Relaxed structures from a DFT study of H at the Σ3 (110) twist grain boundary in bcc Mo

They can include metastable forms and reference structures, such as a clean host or a free molecule. Learned potentials proposed many of the starting structures, and made any amorphous part.

A periodic cell (HMo156), relaxed in r2SCAN with the first 24 atoms held:
157
Lattice="7.7178 5.4573 0 -7.7178 5.4573 0 -1.2939 -1.0299 29.1011" pbc="T T T"
Mo -3.859 4.106 0.008
Mo 3.859 4.106 0.008
Mo -3.859 6.834 0.008
Mo 3.859 6.834 0.008
Mo -1.278 2.285 0.075
Mo 1.276 3.164 0.08
Mo -1.278 5.014 0.075
Mo 6.44 5.014 0.075
Mo -6.442 5.892 0.08
Mo 1.276 5.893 0.08
Mo -1.278 7.742 0.075
Mo 1.276 8.621 0.08
Mo -3.873 1.317 26.81
Mo 1.288 2.204 26.816
Mo -3.873 4.046 26.81
Mo 3.845 4.046 26.81
Mo -6.43 4.932 26.816
Mo 1.288 4.933 26.816
Mo -3.873 6.774 26.81
Mo 1.288 7.661 26.816
Mo -1.293 0.379 26.88
Mo -1.293 3.108 26.88
Mo -1.293 5.836 26.88
Mo -1.293 8.565 26.88
Mo -0.001 1.359 2.285
Mo 2.573 2.274 2.271
Mo -2.575 3.178 2.271
Mo -0.001 4.088 2.284
Mo -5.144 5.003 2.271
Mo 2.574 5.003 2.271
Mo -2.575 5.907 2.271
Mo 5.143 5.907 2.271
Mo -0.001 6.817 2.285
Mo 2.573 7.731 2.271
Mo -2.575 8.635 2.271
Mo -0.001 9.545 2.285
Mo -1.29 2.271 4.499
Mo 1.285 3.175 4.498
Mo -3.862 4.088 4.493
Mo 3.856 4.088 4.493
Mo -1.29 5 4.499
Mo 6.427 5 4.499
Mo -6.433 5.903 4.498
Mo 1.285 5.904 4.498
Mo -3.861 6.816 4.493
Mo 3.857 6.816 4.493
Mo -1.29 7.728 4.499
Mo 1.285 8.632 4.498
Mo -0.005 1.357 6.726
Mo 2.571 2.265 6.726
Mo -2.58 3.177 6.726
Mo -0.004 4.086 6.727
Mo -5.147 4.994 6.727
Mo 2.571 4.995 6.727
Mo -2.581 5.906 6.726
Mo 5.137 5.905 6.725
Mo -0.004 6.814 6.726
Mo 2.571 7.723 6.726
Mo -2.58 8.635 6.725
Mo -0.005 9.542 6.726
Mo -1.295 2.269 8.953
Mo 1.281 3.173 8.952
Mo -3.865 4.084 8.959
Mo 3.852 4.083 8.96
Mo -1.294 4.997 8.954
Mo 6.423 4.997 8.954
Mo -6.438 5.899 8.952
Mo 1.282 5.901 8.953
Mo -3.865 6.812 8.959
Mo 3.853 6.813 8.959
Mo -1.296 7.724 8.954
Mo 1.281 8.628 8.953
Mo -0.01 1.356 11.164
Mo 2.563 2.264 11.177
Mo -2.58 3.171 11.183
Mo -0.009 4.088 11.165
Mo -5.151 4.989 11.179
Mo 2.568 4.996 11.182
Mo -2.584 5.9 11.185
Mo 5.136 5.899 11.18
Mo -0.007 6.812 11.169
Mo 2.568 7.722 11.181
Mo -2.582 8.628 11.182
Mo -0.012 9.536 11.163
Mo -1.28 2.28 13.377
Mo 1.259 3.18 13.363
Mo -3.864 4.069 13.449
Mo 3.86 4.089 13.447
Mo -1.284 5.012 13.379
Mo 6.431 5.005 13.376
Mo -6.471 5.835 13.353
Mo 1.274 5.893 13.383
Mo -3.859 6.809 13.442
Mo 3.857 6.802 13.449
Mo -1.283 7.737 13.381
Mo 1.272 8.603 13.381
H 2.125 1.725 14.459
Mo -0.001 1.317 15.686
Mo -2.578 2.221 15.744
Mo -0.003 4.052 15.683
Mo -2.581 4.947 15.747
Mo 5.138 4.954 15.747
Mo -0.004 6.77 15.683
Mo -0.001 9.499 15.68
Mo -5.14 3.099 15.753
Mo 2.59 3.141 15.782
Mo -5.127 5.797 15.778
Mo 2.578 5.848 15.752
Mo -2.579 7.679 15.752
Mo -1.28 0.394 17.943
Mo 1.287 2.216 17.949
Mo -1.284 3.122 17.947
Mo -1.286 5.849 17.949
Mo 1.282 7.674 17.949
Mo -1.286 8.579 17.948
Mo -3.855 4.029 17.961
Mo 3.864 4.038 17.964
Mo -6.434 4.941 17.952
Mo 1.282 4.949 17.95
Mo -3.857 6.761 17.963
Mo 3.861 6.761 17.958
Mo -0.003 1.304 20.163
Mo -2.57 2.215 20.169
Mo -5.148 3.119 20.17
Mo 2.569 3.121 20.17
Mo -0.002 4.032 20.163
Mo -2.571 4.945 20.17
Mo 5.147 4.946 20.171
Mo -5.147 5.848 20.17
Mo 2.569 5.849 20.17
Mo -0.004 6.761 20.165
Mo -2.571 7.674 20.171
Mo -0.004 9.491 20.164
Mo -1.288 0.393 22.404
Mo -3.861 1.306 22.399
Mo 1.28 2.209 22.398
Mo -1.289 3.121 22.404
Mo -3.861 4.034 22.398
Mo 3.857 4.034 22.398
Mo -6.438 4.937 22.398
Mo 1.28 4.937 22.398
Mo -1.288 5.849 22.405
Mo -3.861 6.763 22.399
Mo 1.28 7.666 22.398
Mo -1.289 8.578 22.404
Mo -0.007 1.304 24.619
Mo -2.575 2.207 24.619
Mo -5.151 3.123 24.608
Mo 2.566 3.123 24.609
Mo -7.724 4.033 24.619
Mo -0.007 4.033 24.619
Mo -2.575 4.936 24.619
Mo 5.142 4.936 24.619
Mo -5.151 5.851 24.608
Mo 2.566 5.851 24.608
Mo -0.007 6.761 24.619
Mo -2.575 7.665 24.619

A periodic cell (HMo156), relaxed in r2SCAN with the first 24 atoms held:
157
Lattice="7.7178 5.4573 0 -7.7178 5.4573 0 -1.2939 -1.0299 29.1011" pbc="T T T"
Mo -3.859 4.106 0.008
Mo 3.859 4.106 0.008
Mo -3.859 6.834 0.008
Mo 3.859 6.834 0.008
Mo -1.278 2.285 0.075
Mo 1.276 3.164 0.08
Mo -1.278 5.014 0.075
Mo 6.44 5.014 0.075
Mo -6.442 5.892 0.08
Mo 1.276 5.893 0.08
Mo -1.278 7.742 0.075
Mo 1.276 8.621 0.08
Mo -3.873 1.317 26.81
Mo 1.288 2.204 26.816
Mo -3.873 4.046 26.81
Mo 3.845 4.046 26.81
Mo -6.43 4.932 26.816
Mo 1.288 4.933 26.816
Mo -3.873 6.774 26.81
Mo 1.288 7.661 26.816
Mo -1.293 0.379 26.88
Mo -1.293 3.108 26.88
Mo -1.293 5.836 26.88
Mo -1.293 8.565 26.88
Mo -0.001 1.359 2.285
Mo 2.573 2.273 2.271
Mo -2.575 3.177 2.271
Mo -0.001 4.088 2.284
Mo -5.144 5.002 2.271
Mo 2.574 5.002 2.271
Mo -2.575 5.906 2.271
Mo 5.143 5.906 2.271
Mo -0.001 6.816 2.285
Mo 2.573 7.731 2.271
Mo -2.575 8.635 2.271
Mo -0.001 9.545 2.285
Mo -1.29 2.27 4.499
Mo 1.286 3.174 4.498
Mo -3.861 4.087 4.493
Mo 3.856 4.087 4.493
Mo -1.29 4.999 4.499
Mo 6.428 4.999 4.499
Mo -6.433 5.903 4.498
Mo 1.285 5.903 4.498
Mo -3.861 6.815 4.493
Mo 3.857 6.815 4.493
Mo -1.29 7.727 4.499
Mo 1.285 8.631 4.498
Mo -0.004 1.356 6.726
Mo 2.571 2.264 6.726
Mo -2.58 3.176 6.726
Mo -0.004 4.085 6.727
Mo -5.146 4.993 6.727
Mo 2.571 4.993 6.727
Mo -2.58 5.905 6.726
Mo 5.137 5.904 6.725
Mo -0.004 6.813 6.726
Mo 2.571 7.721 6.727
Mo -2.58 8.633 6.725
Mo -0.005 9.541 6.726
Mo -1.294 2.267 8.953
Mo 1.282 3.171 8.953
Mo -3.863 4.083 8.959
Mo 3.852 4.082 8.961
Mo -1.294 4.995 8.954
Mo 6.424 4.995 8.954
Mo -6.437 5.898 8.952
Mo 1.282 5.899 8.953
Mo -3.864 6.811 8.959
Mo 3.854 6.811 8.959
Mo -1.296 7.722 8.954
Mo 1.281 8.626 8.952
Mo -0.008 1.354 11.163
Mo 2.563 2.261 11.181
Mo -2.58 3.169 11.182
Mo -0.01 4.087 11.165
Mo -5.15 4.986 11.175
Mo 2.568 4.994 11.182
Mo -2.585 5.899 11.187
Mo 5.138 5.896 11.181
Mo -0.007 6.811 11.169
Mo 2.569 7.719 11.181
Mo -2.582 8.626 11.182
Mo -0.011 9.534 11.163
Mo -6.461 5.835 13.347
Mo -1.282 2.28 13.373
Mo 1.265 3.179 13.36
Mo -3.864 4.069 13.449
Mo 3.856 4.078 13.448
Mo -1.283 5.01 13.378
Mo 6.434 5.004 13.377
Mo 1.274 5.892 13.383
Mo -3.863 6.801 13.444
Mo 3.857 6.799 13.448
Mo -1.284 7.736 13.381
Mo 1.273 8.601 13.38
H 1.731 1.723 14.676
Mo -0.004 1.323 15.688
Mo -2.579 2.222 15.744
Mo -0.008 4.062 15.684
Mo -2.58 4.947 15.748
Mo 5.14 4.956 15.747
Mo -0.005 6.773 15.682
Mo -2.583 7.678 15.749
Mo -0.001 9.498 15.68
Mo -5.139 3.1 15.752
Mo 2.597 3.142 15.777
Mo -5.119 5.797 15.773
Mo 2.578 5.848 15.752
Mo -1.281 0.395 17.945
Mo -1.284 3.122 17.948
Mo -6.433 4.943 17.949
Mo -1.285 5.85 17.949
Mo 1.282 7.676 17.949
Mo -1.285 8.58 17.947
Mo 1.287 2.218 17.953
Mo -3.854 4.029 17.961
Mo 3.863 4.038 17.964
Mo 1.282 4.95 17.95
Mo -3.856 6.762 17.963
Mo 3.861 6.762 17.958
Mo -0.002 1.305 20.163
Mo -2.57 2.216 20.17
Mo -5.147 3.12 20.17
Mo 2.57 3.122 20.171
Mo -0.002 4.033 20.163
Mo -2.571 4.946 20.17
Mo 5.148 4.946 20.171
Mo -5.147 5.848 20.17
Mo 2.569 5.85 20.17
Mo -0.003 6.763 20.164
Mo -2.57 7.675 20.171
Mo -0.003 9.491 20.164
Mo -1.288 0.393 22.404
Mo -3.861 1.306 22.399
Mo 1.28 2.209 22.398
Mo -1.289 3.122 22.404
Mo -3.861 4.034 22.399
Mo 3.857 4.035 22.398
Mo -6.438 4.937 22.398
Mo 1.28 4.938 22.398
Mo -1.288 5.85 22.405
Mo -3.861 6.763 22.399
Mo 1.28 7.666 22.398
Mo -1.289 8.579 22.404
Mo -0.006 1.304 24.619
Mo -2.575 2.208 24.619
Mo -5.151 3.123 24.608
Mo 2.566 3.123 24.608
Mo -7.724 4.033 24.619
Mo -0.007 4.033 24.619
Mo -2.575 4.936 24.619
Mo 5.143 4.936 24.619
Mo -5.151 5.852 24.608
Mo 2.567 5.852 24.608
Mo -0.007 6.762 24.619
Mo -2.575 7.665 24.619

A periodic cell (HMo156), relaxed in r2SCAN with the first 24 atoms held:
157
Lattice="7.7178 5.4573 0 -7.7178 5.4573 0 -1.2939 -1.0299 29.1011" pbc="T T T"
Mo -3.859 4.106 0.008
Mo 3.859 4.106 0.008
Mo -3.859 6.834 0.008
Mo 3.859 6.834 0.008
Mo -1.278 2.285 0.075
Mo 1.276 3.164 0.08
Mo -1.278 5.014 0.075
Mo 6.44 5.014 0.075
Mo -6.442 5.892 0.08
Mo 1.276 5.893 0.08
Mo -1.278 7.742 0.075
Mo 1.276 8.621 0.08
Mo -3.873 1.317 26.81
Mo 1.288 2.204 26.816
Mo -3.873 4.046 26.81
Mo 3.845 4.046 26.81
Mo -6.43 4.932 26.816
Mo 1.288 4.933 26.816
Mo -3.873 6.774 26.81
Mo 1.288 7.661 26.816
Mo -1.293 0.379 26.88
Mo -1.293 3.108 26.88
Mo -1.293 5.836 26.88
Mo -1.293 8.565 26.88
Mo 0.002 1.359 2.285
Mo 2.576 2.274 2.271
Mo -2.572 3.177 2.271
Mo 0.002 4.088 2.285
Mo -5.141 5.002 2.271
Mo 2.576 5.002 2.271
Mo -2.572 5.906 2.271
Mo 5.146 5.906 2.271
Mo 0.002 6.816 2.285
Mo 2.576 7.731 2.271
Mo -2.572 8.635 2.271
Mo 0.002 9.545 2.285
Mo -1.285 2.27 4.499
Mo 1.29 3.174 4.498
Mo -3.856 4.087 4.493
Mo 3.862 4.087 4.493
Mo -1.285 4.999 4.498
Mo 6.433 4.999 4.499
Mo -6.427 5.903 4.498
Mo 1.29 5.903 4.498
Mo -3.856 6.816 4.493
Mo 3.862 6.816 4.493
Mo -1.285 7.728 4.499
Mo 1.29 8.632 4.498
Mo 0.003 1.355 6.726
Mo 2.58 2.264 6.727
Mo -2.572 3.176 6.725
Mo 0.004 4.084 6.726
Mo -5.139 4.993 6.727
Mo 2.579 4.993 6.727
Mo -2.572 5.905 6.725
Mo 5.146 5.905 6.725
Mo 0.004 6.813 6.726
Mo 2.579 7.723 6.727
Mo -2.572 8.634 6.725
Mo 0.004 9.543 6.726
Mo -1.284 2.265 8.953
Mo 1.292 3.17 8.953
Mo -3.855 4.083 8.96
Mo 3.862 4.082 8.959
Mo -1.284 4.994 8.953
Mo 6.434 4.995 8.954
Mo -6.425 5.9 8.954
Mo 1.292 5.898 8.953
Mo -3.855 6.812 8.96
Mo 3.862 6.81 8.959
Mo -1.283 7.725 8.954
Mo 1.292 8.628 8.954
Mo 0.005 1.352 11.169
Mo 2.582 2.262 11.186
Mo -2.572 3.164 11.18
Mo 0.008 4.076 11.163
Mo -5.139 4.992 11.182
Mo 2.578 4.991 11.183
Mo -2.566 5.897 11.176
Mo 5.146 5.897 11.181
Mo 0.007 6.81 11.164
Mo 2.578 7.721 11.181
Mo -2.569 8.629 11.181
Mo 0.008 9.542 11.166
Mo -1.274 2.269 13.378
Mo 1.286 3.151 13.382
Mo -3.862 4.053 13.446
Mo -1.255 4.975 13.351
Mo 6.444 5.017 13.378
Mo -6.435 5.884 13.385
Mo 1.28 5.885 13.38
Mo -3.857 6.79 13.443
Mo 3.858 6.797 13.448
Mo -1.254 7.778 13.357
Mo 1.283 8.617 13.38
Mo 3.862 4.073 13.451
H -2.106 6.39 14.46
Mo -0.004 1.317 15.682
Mo -2.587 2.217 15.746
Mo -0.005 4.036 15.682
Mo 5.131 4.965 15.748
Mo 2.569 5.841 15.75
Mo -0.009 6.771 15.686
Mo -0.007 9.504 15.681
Mo -5.146 3.109 15.751
Mo 2.571 3.116 15.754
Mo -2.596 4.93 15.767
Mo -5.146 5.841 15.757
Mo -2.604 7.733 15.783
Mo -1.292 0.395 17.949
Mo 1.275 2.219 17.949
Mo -1.292 3.121 17.948
Mo -6.441 4.947 17.948
Mo 1.274 4.947 17.947
Mo -1.297 5.854 17.948
Mo 1.27 7.675 17.942
Mo -3.869 4.029 17.962
Mo 3.847 4.039 17.964
Mo -3.868 6.761 17.964
Mo 3.85 6.762 17.958
Mo -1.292 8.587 17.955
Mo -0.009 1.306 20.164
Mo -2.578 2.217 20.17
Mo -5.156 3.121 20.17
Mo 2.562 3.122 20.17
Mo -0.01 4.035 20.162
Mo -2.578 4.946 20.17
Mo 5.139 4.948 20.171
Mo -5.156 5.849 20.171
Mo 2.56 5.852 20.17
Mo -0.01 6.763 20.163
Mo -2.579 7.676 20.172
Mo -0.008 9.491 20.164
Mo -1.293 0.393 22.404
Mo -3.866 1.307 22.399
Mo 1.274 2.21 22.398
Mo -1.293 3.122 22.404
Mo -3.866 4.035 22.398
Mo 3.852 4.036 22.398
Mo -6.442 4.939 22.397
Mo 1.275 4.938 22.398
Mo -1.294 5.85 22.405
Mo -3.866 6.764 22.399
Mo 1.275 7.666 22.398
Mo -1.293 8.58 22.404
Mo -0.009 1.305 24.619
Mo -2.578 2.208 24.619
Mo -5.154 3.123 24.608
Mo 2.563 3.123 24.608
Mo -7.727 4.033 24.619
Mo -0.009 4.034 24.62
Mo -2.578 4.937 24.619
Mo 5.14 4.937 24.619
Mo -5.154 5.852 24.608
Mo 2.564 5.852 24.608
Mo -0.009 6.762 24.619
Mo -2.578 7.666 24.619

A periodic cell (HMo156), relaxed in r2SCAN with the first 24 atoms held:
157
Lattice="7.7178 5.4573 0 -7.7178 5.4573 0 -1.2939 -1.0299 29.1011" pbc="T T T"
Mo -3.859 4.106 0.008
Mo 3.859 4.106 0.008
Mo -3.859 6.834 0.008
Mo 3.859 6.834 0.008
Mo -1.278 2.285 0.075
Mo 1.276 3.164 0.08
Mo -1.278 5.014 0.075
Mo 6.44 5.014 0.075
Mo -6.442 5.892 0.08
Mo 1.276 5.893 0.08
Mo -1.278 7.742 0.075
Mo 1.276 8.621 0.08
Mo -3.873 1.317 26.81
Mo 1.288 2.204 26.816
Mo -3.873 4.046 26.81
Mo 3.845 4.046 26.81
Mo -6.43 4.932 26.816
Mo 1.288 4.933 26.816
Mo -3.873 6.774 26.81
Mo 1.288 7.661 26.816
Mo -1.293 0.379 26.88
Mo -1.293 3.108 26.88
Mo -1.293 5.836 26.88
Mo -1.293 8.565 26.88
Mo 0 1.361 2.284
Mo 2.575 2.275 2.271
Mo -2.574 3.179 2.27
Mo 0 4.089 2.284
Mo -5.143 5.004 2.271
Mo 2.575 5.004 2.271
Mo -2.573 5.908 2.27
Mo 5.144 5.908 2.271
Mo 0 6.818 2.284
Mo 2.575 7.732 2.271
Mo -2.573 8.637 2.271
Mo 0 9.546 2.284
Mo -1.288 2.273 4.498
Mo 1.288 3.178 4.497
Mo -3.859 4.09 4.491
Mo 3.859 4.09 4.491
Mo -1.288 5.002 4.497
Mo 6.43 5.002 4.498
Mo -6.43 5.906 4.496
Mo 1.288 5.906 4.497
Mo -3.859 6.819 4.492
Mo 3.859 6.819 4.492
Mo -1.288 7.731 4.497
Mo 1.288 8.635 4.496
Mo -0.001 1.361 6.724
Mo 2.574 2.269 6.725
Mo -2.577 3.181 6.724
Mo 0 4.09 6.725
Mo -5.143 4.998 6.724
Mo 2.575 4.998 6.724
Mo -2.576 5.909 6.723
Mo 5.141 5.908 6.723
Mo 0 6.818 6.724
Mo 2.574 7.726 6.725
Mo -2.577 8.638 6.723
Mo -0.001 9.546 6.724
Mo -1.289 2.272 8.949
Mo 1.285 3.178 8.95
Mo 6.429 5.001 8.949
Mo -6.432 5.905 8.95
Mo -3.86 4.088 8.957
Mo 3.857 4.088 8.957
Mo -1.29 5.001 8.952
Mo 1.285 5.904 8.951
Mo -3.86 6.818 8.958
Mo 3.856 6.817 8.956
Mo -1.29 7.728 8.952
Mo 1.285 8.633 8.951
Mo -0.008 1.363 11.16
Mo 2.571 2.27 11.182
Mo -2.577 3.173 11.178
Mo -0.002 4.088 11.169
Mo -5.151 4.998 11.167
Mo 2.572 4.998 11.18
Mo -2.573 5.903 11.18
Mo 5.14 5.902 11.177
Mo -0.002 6.816 11.165
Mo 2.57 7.723 11.176
Mo -2.572 8.637 11.173
Mo -0.003 9.544 11.161
Mo -1.277 2.286 13.377
Mo 1.276 3.165 13.382
Mo -3.835 4.016 13.427
Mo 3.86 4.082 13.447
Mo -1.278 5.012 13.381
Mo 6.434 5.012 13.376
Mo -6.494 5.902 13.36
Mo 1.274 5.889 13.382
Mo 3.858 6.792 13.448
Mo -3.817 6.871 13.419
Mo -1.27 7.75 13.376
Mo 1.268 8.599 13.376
H -4.84 5.445 14.059
Mo -0.006 1.316 15.685
Mo -2.583 2.218 15.747
Mo -0.004 4.043 15.682
Mo 5.135 4.949 15.75
Mo -0.005 6.776 15.682
Mo -2.583 7.679 15.749
Mo 0.007 9.501 15.678
Mo -5.141 3.093 15.759
Mo 2.576 3.114 15.755
Mo -2.573 4.948 15.76
Mo 2.576 5.837 15.753
Mo -5.148 5.859 15.824
Mo -1.288 0.392 17.949
Mo -1.289 3.121 17.948
Mo 1.28 4.946 17.948
Mo -1.287 5.85 17.95
Mo 1.281 7.673 17.949
Mo -1.284 8.58 17.948
Mo 1.277 2.223 17.956
Mo -3.858 4.029 17.966
Mo 3.857 4.032 17.959
Mo -6.438 4.943 17.957
Mo -3.857 6.765 17.973
Mo 3.857 6.76 17.959
Mo -0.006 1.303 20.165
Mo -2.573 2.215 20.171
Mo -5.15 3.119 20.172
Mo 2.566 3.122 20.172
Mo -0.006 4.034 20.166
Mo -2.573 4.944 20.172
Mo 5.144 4.945 20.171
Mo -5.151 5.849 20.175
Mo 2.568 5.849 20.169
Mo -0.005 6.762 20.164
Mo -2.572 7.675 20.173
Mo -0.006 9.489 20.167
Mo -1.291 0.393 22.406
Mo -3.863 1.305 22.4
Mo 1.278 2.209 22.399
Mo -1.29 3.121 22.406
Mo -3.862 4.034 22.4
Mo 3.855 4.035 22.4
Mo -6.44 4.938 22.4
Mo 1.278 4.938 22.399
Mo -1.29 5.85 22.406
Mo -3.862 6.764 22.4
Mo 1.278 7.665 22.399
Mo -1.29 8.579 22.404
Mo -0.008 1.304 24.62
Mo -2.576 2.208 24.62
Mo -5.152 3.123 24.609
Mo 2.565 3.123 24.609
Mo -7.725 4.033 24.619
Mo -0.008 4.033 24.62
Mo -2.576 4.936 24.62
Mo 5.142 4.936 24.619
Mo -5.152 5.852 24.609
Mo 2.566 5.852 24.609
Mo -0.008 6.762 24.619
Mo -2.576 7.665 24.62

A periodic cell (HMo156), relaxed in r2SCAN with the first 24 atoms held:
157
Lattice="7.7178 5.4573 0 -7.7178 5.4573 0 -1.2939 -1.0299 29.1011" pbc="T T T"
Mo -3.859 4.106 0.008
Mo 3.859 4.106 0.008
Mo -3.859 6.834 0.008
Mo 3.859 6.834 0.008
Mo -1.278 2.285 0.075
Mo 1.276 3.164 0.08
Mo -1.278 5.014 0.075
Mo 6.44 5.014 0.075
Mo -6.442 5.892 0.08
Mo 1.276 5.893 0.08
Mo -1.278 7.742 0.075
Mo 1.276 8.621 0.08
Mo -3.873 1.317 26.81
Mo 1.288 2.204 26.816
Mo -3.873 4.046 26.81
Mo 3.845 4.046 26.81
Mo -6.43 4.932 26.816
Mo 1.288 4.933 26.816
Mo -3.873 6.774 26.81
Mo 1.288 7.661 26.816
Mo -1.293 0.379 26.88
Mo -1.293 3.108 26.88
Mo -1.293 5.836 26.88
Mo -1.293 8.565 26.88
Mo 0 1.36 2.284
Mo 2.575 2.276 2.271
Mo -2.573 3.179 2.27
Mo 0.001 4.089 2.284
Mo -5.142 5.004 2.27
Mo 2.575 5.004 2.271
Mo -2.573 5.908 2.271
Mo 5.145 5.908 2.271
Mo 0.001 6.818 2.284
Mo 2.575 7.733 2.271
Mo -2.573 8.637 2.27
Mo 0.001 9.547 2.284
Mo -1.287 2.273 4.497
Mo 1.288 3.178 4.496
Mo -3.858 4.09 4.492
Mo 3.86 4.09 4.492
Mo -1.287 5.002 4.497
Mo 6.431 5.002 4.497
Mo -6.429 5.907 4.497
Mo 1.289 5.907 4.497
Mo -3.858 6.819 4.492
Mo 3.86 6.819 4.492
Mo -1.286 7.731 4.497
Mo 1.288 8.635 4.496
Mo 0 1.36 6.724
Mo 2.576 2.269 6.726
Mo -2.575 3.181 6.723
Mo 0.001 4.089 6.723
Mo -5.142 4.997 6.725
Mo 2.576 4.998 6.725
Mo -2.575 5.91 6.723
Mo 5.143 5.91 6.724
Mo 0.001 6.819 6.724
Mo 2.576 7.727 6.725
Mo -2.574 8.639 6.724
Mo 0.001 9.547 6.724
Mo 1.289 3.176 8.95
Mo -1.288 5.001 8.949
Mo -1.288 2.271 8.951
Mo -3.859 4.09 8.957
Mo 3.86 4.089 8.958
Mo 6.43 5.001 8.954
Mo -6.43 5.905 8.952
Mo 1.289 5.906 8.951
Mo -3.86 6.819 8.955
Mo 3.858 6.816 8.956
Mo -1.287 7.731 8.951
Mo 1.288 8.635 8.952
Mo 0 1.36 11.167
Mo 2.577 2.27 11.182
Mo -2.578 3.171 11.174
Mo 0.004 4.085 11.154
Mo -5.144 5 11.18
Mo 2.574 5 11.179
Mo -2.576 5.908 11.172
Mo 5.143 5.904 11.181
Mo 0.003 6.821 11.16
Mo 2.573 7.728 11.181
Mo -2.574 8.635 11.179
Mo 0.001 9.547 11.167
Mo -1.282 4.997 13.307
Mo -1.277 2.283 13.374
Mo 1.278 3.164 13.379
Mo -3.862 4.077 13.445
Mo 3.857 4.074 13.448
Mo 6.441 5.017 13.376
Mo -6.439 5.894 13.379
Mo 1.288 5.895 13.367
Mo 3.86 6.806 13.447
Mo -1.277 7.762 13.37
Mo 1.279 8.625 13.379
Mo -3.849 6.806 13.451
H -0.986 5.404 15.077
Mo -0.002 1.309 15.683
Mo -2.585 2.217 15.746
Mo 0.04 3.976 15.711
Mo 5.13 4.951 15.747
Mo 2.576 5.839 15.749
Mo 0.02 6.832 15.7
Mo -0.004 9.513 15.682
Mo -5.143 3.109 15.753
Mo 2.582 3.102 15.754
Mo -2.637 4.938 15.765
Mo -5.148 5.839 15.756
Mo -2.594 7.699 15.752
Mo -1.29 0.392 17.949
Mo -1.29 3.12 17.947
Mo 1.282 4.946 17.948
Mo 1.283 2.21 17.957
Mo -3.869 4.026 17.966
Mo 3.855 4.031 17.961
Mo -6.441 4.946 17.952
Mo -1.295 5.849 17.961
Mo -3.865 6.759 17.965
Mo 3.854 6.759 17.957
Mo 1.278 7.675 17.951
Mo -1.293 8.581 17.953
Mo -0.008 1.303 20.166
Mo -2.576 2.214 20.173
Mo -5.153 3.119 20.174
Mo 2.564 3.12 20.171
Mo -0.006 4.03 20.164
Mo -2.576 4.943 20.173
Mo 5.141 4.945 20.172
Mo -5.151 5.847 20.174
Mo 2.565 5.848 20.171
Mo -0.007 6.76 20.165
Mo -2.576 7.674 20.171
Mo -0.008 9.489 20.166
Mo -1.292 0.392 22.407
Mo -3.864 1.304 22.399
Mo 1.277 2.208 22.399
Mo -1.292 3.12 22.406
Mo -3.864 4.033 22.4
Mo 3.854 4.033 22.4
Mo -6.442 4.937 22.399
Mo 1.277 4.936 22.399
Mo -1.292 5.849 22.405
Mo -3.864 6.763 22.399
Mo 1.277 7.665 22.398
Mo -1.292 8.578 22.405
Mo -0.008 1.304 24.62
Mo -2.577 2.207 24.62
Mo -5.153 3.122 24.608
Mo 2.565 3.122 24.609
Mo -7.726 4.032 24.62
Mo -0.008 4.033 24.62
Mo -2.577 4.936 24.62
Mo 5.141 4.936 24.619
Mo -5.153 5.851 24.609
Mo 2.565 5.851 24.609
Mo -0.008 6.761 24.62
Mo -2.577 7.664 24.62
